Relaxed point defects in Cs2SnCl6 (Fm-3m)

Each is one defect in a periodic cell, named by the atoms that it adds and removes. Nearby atoms may have rearranged, and its site needn't be the most stable one. Unless it was free, the lattice is the bulk crystal's, which may come from another functional.

One Cl vacancy (Cl35Cs12Sn6, charge +1), loosely relaxed in r2SCAN+rVV10:
53
Lattice="10.2853 -5.1427 5.1427 10.2853 5.1427 -5.1427 5.1427 10.2853 5.1427" pbc="T T T"
Cl 10.426 5.146 -2.788
Cs 7.678 2.509 -2.51
Cs 12.912 2.489 -2.487
Cs 12.923 7.802 -2.475
Cl 10.284 2.453 -0.005
Cl 5.105 2.68 0.009
Cl 15.436 2.687 0.001
Cl 7.591 5.114 -0.03
Cl 12.969 5.142 -0.011
Sn 15.422 5.142 -0.004
Cl 17.877 5.115 -0.023
Cl 15.447 7.592 -0.003
Cl 10.303 7.836 -0.015
Cl 12.734 10.318 0.027
Cl 15.597 13.076 -0.004
Cl 10.287 -0.005 2.449
Cl 15.421 5.14 2.446
Cl 5.158 5.157 2.448
Cl 20.576 10.286 2.448
Cs 7.779 7.621 2.475
Cl 10.247 10.279 2.458
Cs 7.72 2.566 2.576
Cs 12.848 2.584 2.571
Cs 17.96 2.633 2.617
Cs 12.864 7.709 2.573
Cs 17.991 7.714 2.555
Cl 5.108 0.002 2.676
Cl 15.434 0.006 2.688
Cl 10.3 5.142 2.687
Cl 20.567 5.135 2.689
Cl 15.426 10.291 2.687
Cl 10.45 -2.789 5.133
Cl 12.967 -0.01 5.135
Sn 15.42 -0.005 5.138
Cl 15.422 2.449 5.143
Cl 10.275 2.696 5.141
Sn 10.276 5.147 5.136
Cl 18.111 5.146 5.145
Sn 20.564 5.146 5.143
Cl 7.824 5.154 5.137
Cl 10.247 7.609 5.134
Cl 20.577 7.596 5.127
Cl 15.43 7.833 5.145
Cl 12.972 10.285 5.14
Sn 15.427 10.286 5.14
Cl 17.883 10.286 5.14
Cl 23.076 10.281 5.139
Sn 25.414 10.285 5.136
Cl 12.731 5.165 5.162
Cs 12.814 2.523 7.643
Cs 12.815 7.775 7.647
Cs 18.054 7.799 7.62
Cl 15.563 5.14 7.917

One Cl vacancy (Cl35Cs12Sn6, charge -1), loosely relaxed in r2SCAN+rVV10:
53
Lattice="10.2853 -5.1427 5.1427 10.2853 5.1427 -5.1427 5.1427 10.2853 5.1427" pbc="T T T"
Cs 12.739 7.731 -2.57
Cl 10.34 5.154 -2.423
Cl 10.278 2.445 0.008
Cl 5.071 2.648 -0.028
Cl 15.421 2.693 -0.012
Cl 7.563 5.087 -0.006
Cl 12.966 5.143 0.045
Sn 15.408 5.144 -0.001
Cl 17.851 5.167 -0.038
Cl 15.394 7.602 -0.009
Cl 10.252 7.86 0.044
Cl 15.48 12.703 -0.015
Cl 12.705 10.287 0.052
Cl 10.273 0.014 2.442
Cl 5.112 5.096 2.421
Cl 20.563 10.297 2.445
Cs 18.117 2.498 2.497
Cl 15.452 5.139 2.453
Cl 10.213 10.31 2.49
Cs 12.97 12.936 2.487
Cs 7.679 2.562 2.55
Cs 12.867 2.573 2.577
Cs 7.594 7.71 2.55
Cs 12.821 7.732 2.578
Cs 18.01 7.706 2.567
Cs 17.9 12.87 2.555
Cl 5.076 -0.001 2.68
Cl 15.417 -0.039 2.657
Cl 10.25 5.148 2.679
Cl 20.588 5.193 2.719
Cl 15.42 10.274 2.694
Cl 10.325 -2.42 5.146
Cl 12.959 0.026 5.121
Sn 15.399 -0.033 5.11
Cl 15.446 2.419 5.087
Cl 10.309 2.688 5.143
Cl 7.822 5.095 5.138
Sn 10.264 5.142 5.136
Cl 12.707 5.181 5.114
Cl 18.101 5.161 5.112
Cl 10.217 7.604 5.137
Cl 15.415 7.84 5.126
Sn 5.514 10.287 5.137
Cl 12.955 10.287 5.137
Sn 15.407 10.285 5.14
Cl 17.867 10.286 5.14
Cl 23.521 10.284 5.14
Sn 20.54 5.172 5.171
Cl 20.56 7.624 5.176
Cl 15.467 5.136 7.558
Cs 17.892 7.702 7.722
Cs 12.973 2.642 7.783
Cs 12.964 7.635 7.79

One Sn vacancy (Cl36Cs12Sn5, charge -4), relaxed in r2SCAN+rVV10:
53
Lattice="10.2853 -5.1427 5.1427 10.2853 5.1427 -5.1427 5.1427 10.2853 5.1427" pbc="T T T"
Cs 12.613 7.516 -2.817
Cl 10.315 5.135 -2.208
Sn 10.286 0.002 -0.003
Cl 12.748 -0.002 0
Cl 10.293 2.442 0.006
Cl 5.176 2.692 -0.033
Cl 15.406 2.755 0.04
Cl 7.59 5.151 0.03
Sn 15.427 5.19 0.045
Cl 10.259 7.845 0.045
Cl 12.731 10.249 -0.014
Cl 15.455 12.482 0.005
Cl 12.988 5.201 0.076
Cl 17.867 5.221 0.056
Cl 15.415 7.655 0.051
Cs 13.079 13.109 2.316
Cs 17.792 13.089 2.335
Cl 10.277 0.012 2.436
Cs 18.246 2.328 2.366
Cl 5.119 5.094 2.434
Cl 20.55 10.242 2.385
Cl 10.319 10.313 2.446
Cs 7.672 2.571 2.522
Cl 15.441 5.195 2.51
Cs 12.899 2.526 2.568
Cl 10.271 5.091 2.628
Cs 18.041 7.715 2.616
Cs 12.814 7.761 2.57
Cl 15.395 -0.03 2.687
Cl 20.597 5.191 2.7
Cl 15.435 10.278 2.7
Cl 5.163 0.045 2.753
Cs 7.468 7.958 2.767
Cl 10.26 -2.198 5.128
Cl 12.984 0.036 5.148
Sn 15.43 -0.006 5.132
Cl 15.457 2.438 5.089
Cl 10.298 2.63 5.088
Cl 7.846 5.063 5.082
Sn 10.285 5.095 5.093
Cl 12.724 5.086 5.061
Cl 18.126 5.133 5.104
Sn 20.572 5.147 5.144
Cl 10.304 7.53 5.096
Cl 15.42 7.848 5.13
Cl 12.966 10.292 5.134
Cl 22.761 10.306 5.117
Cl 20.539 7.592 5.167
Cl 8.092 10.268 5.158
Cl 15.4 5.152 7.333
Cs 13.064 7.483 7.942
Cs 13.102 2.771 7.951
Cs 17.778 7.464 7.959

One interstitial Cl atom (Cl37Cs12Sn6, charge -1), relaxed in r2SCAN+rVV10:
55
Lattice="10.2853 -5.1427 5.1427 10.2853 5.1427 -5.1427 5.1427 10.2853 5.1427" pbc="T T T"
Cl 10.291 5.129 -2.893
Cs 7.754 2.618 -2.53
Cs 12.816 2.613 -2.527
Cs 12.81 7.668 -2.529
Cl 15.446 12.943 -0.125
Cl 10.278 2.251 -0.013
Cl 5.011 2.673 0.01
Cl 15.562 2.674 0.01
Cl 7.377 5.143 -0.004
Cl 10.283 5.144 0.004
Cl 13.191 5.143 -0.001
Sn 15.59 5.147 -0.001
Cl 18.022 5.146 0.002
Cl 15.558 7.617 -0.013
Cl 10.296 8.037 0.007
Cl 12.769 10.409 0.017
Cl 10.279 -0.103 2.455
Cs 7.761 2.619 2.524
Cs 12.805 2.618 2.525
Cl 5.011 5.13 2.47
Cl 15.559 5.132 2.472
Cs 7.756 7.67 2.522
Cs 12.817 7.667 2.528
Cl 10.305 10.407 2.485
Cs 18.05 2.525 2.615
Cs 18.007 7.714 2.577
Cl 20.556 10.299 2.58
Cl 5.274 0.015 2.672
Cl 15.291 0.013 2.67
Cl 20.578 5.249 2.686
Cl 15.41 10.162 2.657
Cl 10.279 5.154 2.898
Cl 10.293 -2.687 5.038
Cl 7.626 10.267 5.019
Cl 23.255 10.272 5.031
Cl 12.832 0 5.14
Sn 15.264 0 5.143
Cl 15.294 2.473 5.13
Cl 15.414 7.71 5.129
Sn 15.416 10.141 5.127
Cl 12.946 10.163 5.123
Cl 17.888 10.176 5.129
Cl 10.28 2.688 5.249
Cl 18.112 5.252 5.155
Sn 20.585 5.29 5.157
Cl 20.586 7.72 5.155
Cl 7.803 5.16 5.267
Sn 10.273 5.16 5.293
Cl 12.745 5.16 5.257
Cl 10.267 7.63 5.269
Cs 12.849 2.577 7.713
Cl 15.443 5.13 7.708
Cs 12.866 7.71 7.714
Cs 17.991 7.713 7.706
Sn 15.442 5.127 10.139

One interstitial Cs atom (Cl36Cs13Sn6, charge +1), relaxed in r2SCAN+rVV10:
55
Lattice="10.2853 -5.1427 5.1427 10.2853 5.1427 -5.1427 5.1427 10.2853 5.1427" pbc="T T T"
Cl 10.303 5.119 -2.972
Cs 12.855 7.73 -2.592
Cl 15.446 12.961 -0.142
Cl 10.266 2.167 -0.02
Cl 4.981 2.7 0.001
Cl 15.59 2.695 0.011
Cl 7.294 5.143 -0.007
Cs 10.283 5.143 0.006
Cl 13.274 5.138 -0.006
Sn 15.715 5.142 0
Cl 18.125 5.144 0.006
Cl 15.586 7.587 -0.008
Cl 10.316 8.12 0.004
Cl 12.752 10.437 0.02
Cl 10.268 -0.138 2.424
Cl 4.983 5.138 2.441
Cl 15.583 5.128 2.446
Cl 10.303 10.418 2.463
Cs 7.718 2.557 2.587
Cs 12.84 2.556 2.587
Cs 18.014 2.588 2.553
Cs 7.699 7.733 2.567
Cs 12.874 7.712 2.585
Cs 18.015 7.718 2.59
Cs 18.014 12.838 2.576
Cs 12.837 12.858 2.555
Cl 5.307 0.005 2.697
Cl 15.263 0.014 2.692
Cl 20.589 5.289 2.717
Cl 15.411 10.144 2.677
Cl 20.552 10.312 2.681
Cl 10.267 5.171 2.98
Cl 10.304 -2.72 5.009
Cl 7.608 10.263 5.002
Cl 23.289 10.276 5.013
Cl 12.728 0.006 5.14
Sn 15.138 0.003 5.139
Cl 15.267 2.449 5.126
Cl 18.148 5.269 5.148
Cl 15.408 7.608 5.116
Sn 15.411 10.013 5.124
Cl 12.964 10.139 5.121
Cl 17.853 10.154 5.135
Sn 20.59 5.416 5.159
Cl 20.587 7.82 5.172
Cl 10.269 2.725 5.278
Cl 7.82 5.166 5.289
Cl 12.71 5.157 5.277
Cl 10.267 7.614 5.291
Sn 10.268 5.168 5.419
Cl 15.45 5.118 7.612
Cs 12.84 2.593 7.716
Cs 12.877 7.695 7.713
Cs 17.981 7.707 7.694
Sn 15.446 5.122 10.018

One interstitial Sn atom (Cl36Cs12Sn7, charge +2), relaxed in r2SCAN+rVV10:
55
Lattice="10.2853 -5.1427 5.1427 10.2853 5.1427 -5.1427 5.1427 10.2853 5.1427" pbc="T T T"
Cl 10.284 5.133 -2.702
Cs 12.898 7.754 -2.615
Cl 2.428 0.001 0
Cl 7.858 -0.002 0.002
Cl 12.722 -0.003 0.009
Cl 18.132 0.006 -0.002
Cl 10.285 2.443 -0.004
Cl 5.145 2.714 -0.004
Cl 15.43 2.709 0
Cl 7.589 5.144 -0.001
Sn 10.282 5.146 0.003
Cl 12.985 5.14 -0.003
Sn 15.569 5.142 0.002
Cl 17.982 5.147 0.004
Cl 15.424 7.576 0.002
Cl 10.291 7.84 0
Cl 12.713 10.289 -0.003
Cl 15.419 12.996 -0.004
Cl 10.286 -0.004 2.437
Cl 5.146 5.148 2.432
Cl 15.424 5.141 2.434
Cl 10.276 10.282 2.429
Cs 17.959 2.611 2.529
Cs 12.814 12.808 2.526
Cs 18.04 12.811 2.523
Cs 7.716 -2.57 2.573
Cs 12.855 -2.575 2.575
Cs 7.671 2.531 2.611
Cs 12.899 2.532 2.61
Cs 17.999 7.716 2.57
Cs 7.671 7.763 2.618
Cs 12.9 7.763 2.616
Cl 20.578 10.279 2.558
Cl 5.142 -0.005 2.71
Cl 15.428 0.001 2.711
Cl 10.287 5.158 2.695
Cl 20.571 5.152 2.707
Cl 15.436 10.284 2.713
Cl 10.285 -2.707 5.141
Cl 12.871 0.005 5.144
Sn 15.283 0.004 5.142
Cl 15.432 2.436 5.14
Cl 10.285 2.712 5.141
Cl 7.858 5.144 5.14
Cl 12.723 5.138 5.14
Cl 18.135 5.138 5.133
Sn 20.563 5.294 5.136
Cl 10.295 7.576 5.145
Cl 15.44 7.727 5.147
Cl 20.559 7.703 5.14
Sn 15.436 10.137 5.15
Sn 10.294 5.141 5.292
Cs 12.857 2.574 7.715
Cl 15.416 5.148 7.728
Sn 15.419 5.148 10.138

Sn in place of one Cs atom (Cl36Cs11Sn7, charge +3), relaxed in r2SCAN+rVV10:
54
Lattice="10.2853 -5.1427 5.1427 10.2853 5.1427 -5.1427 5.1427 10.2853 5.1427" pbc="T T T"
Cl 13.208 8.317 -2.745
Cl 10.012 4.877 -2.47
Sn 11.702 6.683 -2.293
Cl 12.75 5.347 -0.565
Cl 10.293 7.709 -0.573
Sn 15.651 5.294 -0.257
Cl 15.304 2.883 -0.206
Cl 15.482 7.671 -0.171
Cl 10.299 2.418 -0.058
Cl 5.161 2.837 -0.078
Cl 18.03 5.154 -0.082
Cl 7.817 5.294 -0.073
Cl 12.664 10.362 -0.1
Cl 18.059 0.038 0.029
Sn 5.48 5.202 -0.025
Cl 15.445 12.978 -0.007
Sn 15.288 15.348 0.066
Cl 2.3 0.155 0.723
Cl 20.562 2.363 0.735
Cl 15.177 5.257 2.128
Cl 10.233 10.132 2.206
Cl 5.174 5.259 2.342
Cl 20.639 10.301 2.34
Cl 10.338 -0.051 2.428
Cs 12.767 2.659 2.416
Cs 17.976 7.822 2.447
Cl 5.24 0.102 2.5
Cs 7.833 2.605 2.491
Cs 17.607 2.779 2.492
Cs 12.88 7.808 2.497
Cs 18.051 12.592 2.514
Cl 10.36 5.244 2.56
Cl 20.52 5.35 2.55
Cs 7.759 7.727 2.565
Cl 15.431 10.271 2.645
Cs 12.771 12.637 2.576
Cl 15.3 0.082 2.748
Sn 20.563 5.411 4.946
Cl 10.371 2.737 5.016
Cl 18.156 5.111 5.012
Cl 7.897 5.15 4.998
Sn 10.357 5.189 5.021
Cl 12.808 5.205 5.039
Cl 15.23 2.418 5.103
Cl 10.293 7.646 5.058
Cl 15.484 7.803 5.093
Cl 20.529 7.795 5.121
Sn 15.459 10.248 5.109
Cl 13.005 10.263 5.123
Cl 17.916 10.277 5.115
Cs 12.817 2.659 7.642
Cs 12.833 7.741 7.567
Cs 18.065 7.796 7.627
Cl 15.635 5.403 8.035

Sn in place of one Cs atom (Cl36Cs11Sn7, charge +1), loosely relaxed in r2SCAN+rVV10:
54
Lattice="10.2853 -5.1427 5.1427 10.2853 5.1427 -5.1427 5.1427 10.2853 5.1427" pbc="T T T"
Sn 10.361 5.136 -5.043
Sn 12.14 8.302 -2.99
Cl 10.348 5.221 -2.619
Cs 7.746 2.552 -2.542
Cs 12.902 2.585 -2.539
Cl 10.405 7.801 -0.33
Cl 12.78 10.186 -0.278
Cl 10.287 2.428 0.006
Cl 15.413 2.675 0.004
Cl 7.604 5.123 0.022
Cl 12.968 5.14 -0.011
Sn 15.407 5.146 -0.021
Cl 17.875 5.105 0.028
Cl 15.439 7.584 -0.006
Sn 10.354 10.231 -0.046
Cl 15.494 12.998 0.044
Cl 18.209 0.083 0.073
Cl 2.493 0.154 0.097
Cl 5.128 2.619 0.054
Sn 5.177 5.038 0.099
Cl 10.328 -0.051 2.448
Cl 10.392 10.155 2.364
Cl 20.586 10.293 2.448
Cs 12.823 2.597 2.536
Cl 5.118 5.059 2.518
Cl 15.419 5.122 2.451
Cl 20.641 5.098 2.498
Cs 12.921 7.654 2.532
Cs 17.956 7.743 2.506
Cs 7.679 -2.53 2.554
Cs 7.73 2.505 2.617
Cs 17.811 2.526 2.589
Cs 7.722 7.692 2.59
Cl 5.157 -0.015 2.688
Cl 10.287 5.154 2.68
Cl 15.426 10.288 2.676
Cl 15.297 -0.065 2.802
Cl 18.215 5.074 5.034
Cl 20.639 7.513 5.041
Cl 7.847 5.143 5.136
Sn 10.299 5.155 5.134
Cl 12.754 5.167 5.136
Cl 10.285 7.607 5.121
Cl 15.452 7.807 5.126
Cl 12.992 10.26 5.136
Sn 15.443 10.262 5.132
Cl 17.897 10.259 5.121
Cl 15.306 2.337 5.21
Cl 10.327 2.699 5.153
Cl 10.36 -2.553 5.347
Cl 12.878 -0.192 5.345
Cs 18.046 7.677 7.627
Cs 12.912 2.72 7.727
Cl 15.486 5.289 7.951
